Relaxed surfaces of Y2CdSe4 (Pnma)

Miller indices refer to the conventional cell with roughly a = 14.2 Å, b = 8.2 Å, c = 6.8 Å. A slab's termination, or an adsorbate's site, needn't be the most stable one. Unless it was free, the lattice is the bulk crystal's, which may come from another functional.

A (101) slab (8 Cd, 32 Se and 16 Y atoms), relaxed in r2SCAN+rVV10 with the first 18 atoms held:
56
Lattice="8.1954 0 0 0 15.6529 0 0 0 27.6926" pbc="T T F"
Se 2.049 13.949 11.819
Y 2.049 3.369 12.394
Y 2.049 11.185 12.416
Se 2.049 8.336 12.628
Cd 6.147 5.378 12.717
Se 6.147 8.064 12.759
Se 4.12 1.514 13.227
Se 8.173 1.514 13.227
Cd 6.147 12.683 13.792
Cd 2.049 15.647 13.9
Se 0.022 11.163 14.465
Se 4.076 11.163 14.465
Se 2.049 4.613 14.933
Cd 2.049 7.299 14.976
Se 6.147 4.341 15.065
Y 6.147 1.492 15.277
Y 6.147 9.308 15.299
Se 6.147 14.381 15.874
Cd 6.147 15.445 7.847
Se 0.037 14.053 8.337
Se 4.06 14.053 8.337
Se 2.049 7.625 8.746
Se 6.147 7.208 8.807
Cd 2.049 10.165 9.025
Se 6.147 1.795 9.533
Y 6.147 4.582 9.505
Y 6.147 12.554 9.469
Se 2.049 1.902 9.961
Se 4.157 10.73 10.455
Se 8.136 10.73 10.455
Y 0.107 0.096 10.686
Y 3.991 0.096 10.686
Y 4.12 7.856 10.682
Y 8.173 7.856 10.682
Se 0.061 5.005 11.146
Se 4.037 5.005 11.146
Se 6.147 14.14 11.676
Se 2.049 14.19 16.017
Se 4.158 7.672 16.547
Se 8.135 7.672 16.547
Y 0.022 4.821 17.011
Y 4.075 4.821 17.011
Y 4.204 12.581 17.007
Y 8.089 12.581 17.007
Se 0.06 1.947 17.238
Se 4.038 1.947 17.238
Se 6.147 10.775 17.732
Y 2.049 0.123 18.224
Y 2.049 8.095 18.188
Se 2.049 10.882 18.159
Cd 6.147 2.512 18.668
Se 6.147 5.052 18.947
Se 2.049 5.469 18.886
Se 4.135 14.277 19.356
Se 8.158 14.277 19.356
Cd 2.049 12.885 19.846

A (001) slab (8 Cd, 32 Se and 16 Y atoms), relaxed in r2SCAN+rVV10:
56
Lattice="8.1954 0 0 0 14.0865 0 0 0 31.1683" pbc="T T F"
Cd 2.049 8.342 7.972
Se 2.049 5.887 8.747
Se 4.128 9.541 8.949
Se 8.165 9.541 8.949
Se 6.147 5.429 9.113
Y 4.126 6.999 10.296
Y 8.167 6.999 10.296
Y 2.049 10.424 10.593
Y 6.147 3.64 11.136
Cd 6.147 12.421 11.07
Se 6.147 0.915 11.781
Se 2.049 8.077 11.969
Se 6.147 8.3 12.001
Se 2.049 1.439 12.292
Se 0.03 4.882 12.345
Se 4.068 4.882 12.345
Se 0.075 11.649 12.296
Se 4.023 11.649 12.296
Cd 6.147 6.178 13.51
Y 0.064 0.106 13.688
Y 4.034 0.106 13.688
Y 6.147 10.348 13.899
Y 2.049 3.677 13.996
Cd 2.049 8.184 14.527
Se 6.147 12.933 15.121
Se 2.049 12.927 15.31
Se 4.138 2.364 15.468
Se 8.155 2.364 15.468
Se 4.138 9.408 15.701
Se 8.155 9.408 15.701
Se 2.049 5.883 15.858
Se 6.147 5.89 16.047
Cd 2.049 1.141 16.641
Y 2.049 10.72 17.172
Y 6.147 3.305 17.269
Y 0.064 7.149 17.48
Y 4.034 7.149 17.48
Cd 6.147 13.222 17.658
Se 0.03 11.926 18.823
Se 4.068 11.926 18.823
Se 0.075 4.606 18.872
Se 4.023 4.606 18.872
Se 2.049 8.482 18.876
Se 2.049 1.034 19.199
Se 6.147 1.256 19.167
Se 6.147 7.959 19.387
Y 6.147 10.683 20.032
Cd 6.147 5.377 20.099
Y 2.049 3.381 20.576
Y 4.126 14.042 20.872
Y 8.167 14.042 20.872
Se 6.147 12.473 22.055
Se 4.128 2.498 22.219
Se 8.165 2.498 22.219
Se 2.049 12.93 22.421
Cd 2.049 1.299 23.196

A (111) slab (12 Cd, 48 Se and 24 Y atoms), relaxed in r2SCAN+rVV10 with the first 41 atoms held:
84
Lattice="10.6654 0 0 4.3679 15.0311 0 0 0 31.0342" pbc="T T F"
Cd 4.141 1.89 12.009
Se 12.534 13.915 12.565
Se 6.544 2.775 12.713
Se 4.835 6.498 12.836
Cd 5.56 9.085 12.87
Se 3.157 10.214 12.917
Y 0 0 13.195
Y 2.184 7.516 13.195
Se 11.877 4.817 13.473
Cd 9.473 5.946 13.52
Se 10.198 8.533 13.554
Se 8.489 12.257 13.677
Se 2.499 1.116 13.825
Cd 10.893 13.142 14.381
Se 9.659 1.869 15.144
Se 4.866 13.112 15.259
Se 7.832 5.344 15.399
Se 6.339 9.289 15.401
Y 6.915 2.644 15.569
Y 9.083 10.153 15.586
Y 1.582 3.048 15.719
Y 5.333 6.601 15.652
Y 3.751 10.557 15.736
Y 7.517 14.116 15.652
Se 4.326 3.912 15.904
Se 2.834 7.857 15.906
Se 5.8 0.09 16.046
Se 11.672 11.332 16.161
Cd 10.438 0.06 16.924
Se 8.166 12.085 17.48
Se 2.176 0.945 17.628
Se 11.132 4.668 17.751
Cd 11.857 7.255 17.785
Se 9.454 8.384 17.832
Y 8.481 5.686 18.11
Y 10.665 13.201 18.11
Se 7.509 2.987 18.388
Cd 5.106 4.116 18.435
Se 5.83 6.703 18.469
Se 4.121 10.427 18.592
Se 13.165 14.318 18.74
Se 1.878 0.92 7.397
Y 4.048 1.733 8.652
Se 6.606 2.935 8.802
Se 12.978 14.031 8.777
Cd 0.387 0.032 9.262
Se 3.274 3.797 10.334
Se 10.599 11.114 10.287
Y 7.581 0.903 10.505
Se 12.105 7.187 10.466
Se 9.201 14.84 10.454
Y 13.268 12.093 10.711
Y 11.219 4.568 10.84
Se 7.082 9.604 10.789
Y 5.988 4.682 10.893
Se 8.622 5.798 10.947
Y 9.686 8.552 10.862
Y 8.069 12.195 10.973
Se 10.173 1.946 11.125
Se 5.348 13.157 11.16
Cd 6.544 11.343 19.408
Se 5.247 0.083 19.982
Se 3.41 3.463 20.218
Se 11.219 11.287 20.302
Se 12.551 7.613 20.354
Y 4.781 8.223 20.427
Y 2.456 0.721 20.528
Y 9.845 8.827 20.462
Y 13.931 12.489 20.541
Y 7.855 1.266 20.749
Se 10.57 2.149 20.732
Y 11.677 4.865 20.664
Se 9.16 6.111 20.861
Se 7.224 9.444 21.112
Se 5.826 13.231 21.095
Cd 10.557 13.422 21.698
Cd 7.031 5.277 21.987
Se 4.887 6.5 22.608
Se 12.845 14.171 22.566
Se 6.8 2.85 22.787
Y 4.104 3.73 22.858
Cd 0.915 2.385 23.139
Se 3.138 1.087 23.254
Se 1.548 4.86 23.423

A (010) slab (8 Cd, 32 Se and 16 Y atoms), relaxed in r2SCAN+rVV10:
56
Lattice="6.8254 0 0 0 14.0865 0 0 0 31.7348" pbc="T T F"
Se 5.602 8.889 7.628
Se 2.107 4.836 7.697
Y 3.612 7.188 8.106
Se 5.553 12.776 9.284
Cd 0.653 6.027 9.535
Se 1.877 1.069 9.584
Y 6.51 10.207 9.808
Se 1.91 8.354 9.915
Y 3.132 3.482 9.96
Se 4.942 5.732 10.013
Cd 3.266 13.074 10.325
Y 0.02 0.03 11.382
Se 5.225 2.445 11.662
Se 1.538 11.661 11.685
Se 1.642 4.802 11.855
Se 4.943 9.426 11.941
Y 3.4 7.026 12.008
Se 5.044 13.025 13.524
Se 1.328 1.25 13.661
Cd 3.895 1.367 13.702
Y 6.71 3.696 13.833
Y 3.282 10.835 13.821
Se 1.891 8.332 13.948
Cd 6.164 8.316 14.037
Se 4.978 5.932 14.076
Y 6.671 14.035 15.643
Se 5.124 2.373 15.836
Se 1.39 11.616 15.773
Se 1.711 4.67 15.898
Se 4.803 9.514 15.962
Y 3.259 7.095 16.091
Se 1.566 1.111 17.659
Cd 2.752 12.814 17.698
Se 5.303 12.798 17.786
Y 3.297 3.347 17.901
Y 6.695 10.294 17.914
Cd 0.483 5.676 18.032
Se 4.741 5.794 18.073
Se 1.632 8.105 18.211
Y 6.813 0.017 19.727
Se 1.53 11.704 19.794
Se 5.055 2.241 19.879
Se 4.951 9.469 20.05
Se 1.812 4.598 20.073
Y 3.433 7.013 20.353
Cd 6.678 8.056 21.41
Se 1.529 1.311 21.722
Y 6.544 3.561 21.774
Se 5.323 12.775 21.82
Y 3.097 10.922 21.927
Cd 4.066 1.016 22.2
Se 5.289 5.974 22.15
Se 2.14 8.354 22.45
Y 0.2 13.942 23.629
Se 5.52 2.207 24.038
Se 2.189 12.24 24.107

A (011) slab (8 Cd, 32 Se and 16 Y atoms), relaxed in r2SCAN+rVV10 with the first 20 atoms held:
56
Lattice="10.6654 0 0 0 14.0865 0 0 0 25.6714" pbc="T T F"
Se 2.834 8.309 11.274
Se 8.166 12.82 11.274
Y 0 0 11.475
Y 5.333 7.043 11.475
Se 2.499 1.266 11.675
Se 7.832 5.777 11.675
Se 9.659 2.432 12.649
Se 4.326 4.611 12.649
Y 6.915 3.306 12.777
Y 1.582 3.737 12.777
Se 9.454 9.475 12.895
Se 4.121 11.655 12.895
Cd 1.192 8.4 13.245
Cd 6.525 12.729 13.245
Y 3.149 0 14.097
Se 5.8 1.079 14.116
Se 0.467 5.964 14.116
Y 8.481 7.043 14.097
Se 5.83 8.122 14.079
Se 0.498 13.008 14.079
Se 3.175 9.482 7.609
Se 8.508 11.647 7.609
Cd 5.394 8.33 8.244
Cd 0.061 12.8 8.244
Se 10.183 8.085 8.655
Se 4.85 13.045 8.655
Se 10.123 1.109 8.912
Se 4.79 5.934 8.912
Y 2.196 7.113 8.911
Y 7.528 14.017 8.911
Y 9.11 10.306 9.977
Y 3.778 10.824 9.977
Cd 4.539 0.987 10.177
Se 6.669 2.361 10.153
Se 1.336 4.683 10.153
Cd 9.871 6.056 10.177
Se 6.373 9.514 10.383
Se 1.041 11.615 10.383
Cd 10.235 1.285 14.956
Cd 4.903 5.758 14.956
Se 2.108 2.385 15.293
Se 7.44 4.658 15.293
Y 4.674 10.504 15.264
Y 10.007 10.625 15.264
Se 1.987 9.442 15.644
Se 7.32 11.688 15.644
Y 6.238 0.142 16.632
Y 0.905 6.902 16.632
Se 9.181 8.286 16.591
Se 3.848 12.844 16.591
Se 8.93 0.949 17.172
Se 3.597 6.094 17.172
Y 8.184 3.484 17.602
Y 2.852 3.559 17.602
Se 5.519 2.527 18.105
Se 0.187 4.516 18.105

A (210) slab (8 Cd, 32 Se and 16 Y atoms), relaxed in r2SCAN+rVV10 with the first 22 atoms held:
56
Lattice="6.8254 0 0 0 21.6122 0 0 0 25.6884" pbc="T T F"
Y 3.413 1.483 10.838
Y 0 12.289 10.838
Cd 6.228 3.921 11.144
Cd 4.01 14.727 11.144
Se 1.968 3.862 11.213
Se 1.445 14.668 11.213
Se 4.959 6.192 11.679
Se 5.279 16.999 11.679
Y 6.813 8.299 12.337
Y 3.425 19.105 12.337
Se 1.546 10.721 12.697
Se 1.866 21.527 12.697
Se 5.095 2.334 12.992
Se 5.143 13.14 12.992
Y 3.413 4.591 13.509
Y 0 15.397 13.509
Se 1.73 6.848 14.026
Se 1.682 17.654 14.026
Se 4.959 9.267 14.321
Se 5.279 20.073 14.321
Y 0.012 0.882 14.681
Y 3.401 11.688 14.681
Se 4.616 7.29 7.584
Se 5.622 18.096 7.584
Se 2.12 0.408 8.531
Y 6.553 8.886 8.493
Se 1.293 11.215 8.531
Y 3.685 19.692 8.493
Se 4.94 3.098 9.023
Se 5.298 13.904 9.023
Y 3.639 5.517 9.363
Y 6.599 16.323 9.363
Se 1.437 7.407 10.089
Se 1.976 18.213 10.089
Cd 2.658 9.815 10.236
Cd 0.755 20.621 10.236
Se 5.213 9.917 10.658
Se 5.025 20.723 10.658
Se 1.779 3.06 15.28
Se 1.634 13.866 15.28
Se 4.924 5.541 15.763
Cd 6.616 10.671 15.796
Se 5.314 16.348 15.763
Cd 3.622 21.478 15.796
Cd 0.654 5.375 16.003
Cd 2.759 16.182 16.003
Y 3.177 7.814 16.115
Y 0.236 18.62 16.115
Se 2.092 10.241 16.796
Se 1.321 21.047 16.796
Se 5.171 1.632 16.988
Se 5.067 12.439 16.988
Y 3.487 3.759 17.254
Y 6.751 14.565 17.254
Se 2.076 6.045 18.109
Se 1.336 16.852 18.109

A (121) slab (12 Cd, 48 Se and 24 Y atoms), relaxed in r2SCAN+rVV10 with the first 30 atoms held:
84
Lattice="15.6529 0 0 -5.9523 14.7675 0 0 0 26.25" pbc="T T F"
Se 1.514 4.302 11.095
Se 11.163 5.356 11.746
Se 13.883 1.76 11.836
Se 8.186 12.715 11.782
Se 10.972 9.389 12
Y 0.392 9.867 12.319
Y 8.208 9.885 12.331
Se 5.359 10.062 12.449
Cd 5.378 2.752 12.498
Se 8.064 2.788 12.522
Se 4.737 14.504 12.923
Se 7.713 7.096 12.959
Y 0 0 13.125
Y 7.826 0 13.125
Cd 12.683 3.647 13.095
Y -2.976 7.384 13.125
Y 4.85 7.384 13.125
Cd -2.982 11.12 13.155
Se 4.964 0.263 13.327
Se 1.987 7.671 13.291
Se 1.637 11.98 13.728
Se 4.341 4.706 13.801
Cd 4.323 12.015 13.752
Y 1.492 4.882 13.919
Y 9.308 4.9 13.931
Se -1.272 5.379 14.25
Se -4.183 13.008 14.414
Se 1.514 2.052 14.468
Se -1.462 9.411 14.504
Se 8.186 10.466 15.155
Se 1.814 5.828 7.475
Se -4.162 11.747 8.224
Se 14.267 0.212 8.362
Se 13.857 4.359 8.559
Se 8.608 4.928 8.782
Se 5.114 12.442 8.914
Y 11.254 4.157 9.285
Y 3.424 4.905 9.316
Se 10.479 1.603 9.398
Cd 0.11 6.078 9.417
Se 7.788 9.416 9.586
Cd 9.809 13.123 9.586
Y -0.219 2.35 9.663
Y 7.88 2.438 9.805
Se 4.996 2.518 9.76
Y 5 9.798 9.752
Y -3.048 10.068 9.887
Cd 2.732 12.386 9.867
Se 2.13 9.919 10.104
Cd 7.63 6.88 10.254
Se 4.851 6.977 10.294
Se 1.269 14.452 10.312
Y 6.453 14.452 10.325
Y -1.606 14.625 10.708
Se 1.663 0.409 10.812
Se -1.295 7.959 10.822
Se -1.368 11.831 11.169
Se 11.069 2.937 15.081
Se 10.995 6.809 15.428
Se 8.038 14.359 15.438
Y 11.307 0.142 15.542
Y 3.248 0.315 15.925
Se 8.432 0.315 15.938
Se 4.85 7.79 15.956
Cd 2.07 7.887 15.996
Se 7.571 4.849 16.146
Cd 6.969 2.381 16.383
Y 12.748 4.699 16.363
Y 1.82 12.329 16.445
Y 4.701 4.969 16.498
Se 4.704 12.25 16.49
Y 9.919 12.417 16.587
Cd -0.108 1.644 16.664
Se 1.912 5.352 16.665
Cd 9.59 8.69 16.833
Y 6.277 9.862 16.934
Se -0.779 13.165 16.852
Y -1.554 10.61 16.965
Se 4.586 2.326 17.336
Se 1.093 9.84 17.468
Se -4.156 10.409 17.691
Se -4.566 14.556 17.888
Se 13.863 3.02 18.026
Se 7.887 8.939 18.775

A (201) slab (12 Cd, 48 Se and 24 Y atoms), relaxed in r2SCAN+rVV10 with the first 40 atoms held:
84
Lattice="8.1954 0 0 0 19.6156 0 0 0 30.6205" pbc="T T F"
Se 6.147 16.537 12.517
Se 2.049 16.836 12.477
Se 6.147 6.695 12.551
Se 2.049 6.665 12.852
Y 6.147 9.507 12.85
Y 0 4.75 13.009
Y 4.098 4.75 13.009
Se 6.147 2.835 13.166
Y 2.049 19.608 13.168
Se 2.049 2.804 13.466
Se 6.147 12.279 13.541
Se 2.049 12.579 13.501
Cd 2.049 15.116 14.382
Cd 6.147 0.984 14.944
Se 0.022 9.36 14.878
Se 4.076 9.36 14.878
Se 0.022 18.945 15.107
Se 4.076 18.945 15.107
Y 6.147 16.923 15.318
Y 0 12.183 15.46
Y 4.098 12.183 15.46
Y 2.049 7.442 15.601
Se 4.12 5.42 15.812
Se 8.173 5.42 15.812
Cd 2.049 3.765 15.975
Se 4.12 15.005 16.041
Se 8.173 15.005 16.041
Cd 6.147 9.249 16.537
Se 6.147 11.787 17.418
Se 2.049 12.086 17.378
Se 6.147 1.945 17.453
Se 2.049 1.915 17.754
Y 6.147 4.757 17.752
Y 0 0 17.91
Y 4.098 0 17.91
Y 2.049 14.858 18.069
Se 6.147 17.701 18.067
Se 6.147 7.529 18.442
Se 2.049 7.829 18.402
Se 2.049 17.67 18.368
Se 6.147 11.393 7.339
Se 2.049 11.481 7.958
Se 6.147 7.664 8.14
Se 2.049 7.646 8.223
Y 4.118 9.572 8.27
Y 8.175 9.572 8.27
Y 6.147 13.909 8.426
Se 6.147 16.703 8.494
Se 2.049 17.331 8.55
Cd 2.049 0.029 9.665
Cd 6.147 5.801 9.914
Se 0.066 14.029 10.166
Se 4.032 14.029 10.166
Se 4.102 4.093 10.257
Se 8.191 4.093 10.257
Y 4.116 16.919 10.42
Y 8.177 16.919 10.42
Y 6.147 2.296 10.519
Y 2.049 12.002 10.632
Cd 2.049 8.189 10.744
Se 0.03 10.035 11.024
Se 4.068 10.035 11.024
Se 4.177 0.141 11.159
Se 8.116 0.141 11.159
Cd 6.147 14.074 11.759
Cd 2.049 10.326 19.156
Cd 6.147 15.506 19.28
Se 0.063 4.587 19.844
Se 4.034 4.587 19.844
Y 6.147 12.369 20.027
Se 0.022 14.199 20.098
Se 4.076 14.199 20.098
Y 2.049 2.518 20.369
Y 4.118 7.38 20.393
Y 8.175 7.38 20.393
Cd 2.049 18.83 20.702
Se 4.134 0.713 20.774
Se 8.159 0.713 20.774
Se 4.168 10.322 20.939
Se 8.125 10.322 20.939
Cd 6.147 4.711 21.344
Se 6.147 7.08 22.363
Se 2.049 7.363 22.402
Y 2.049 9.959 22.489
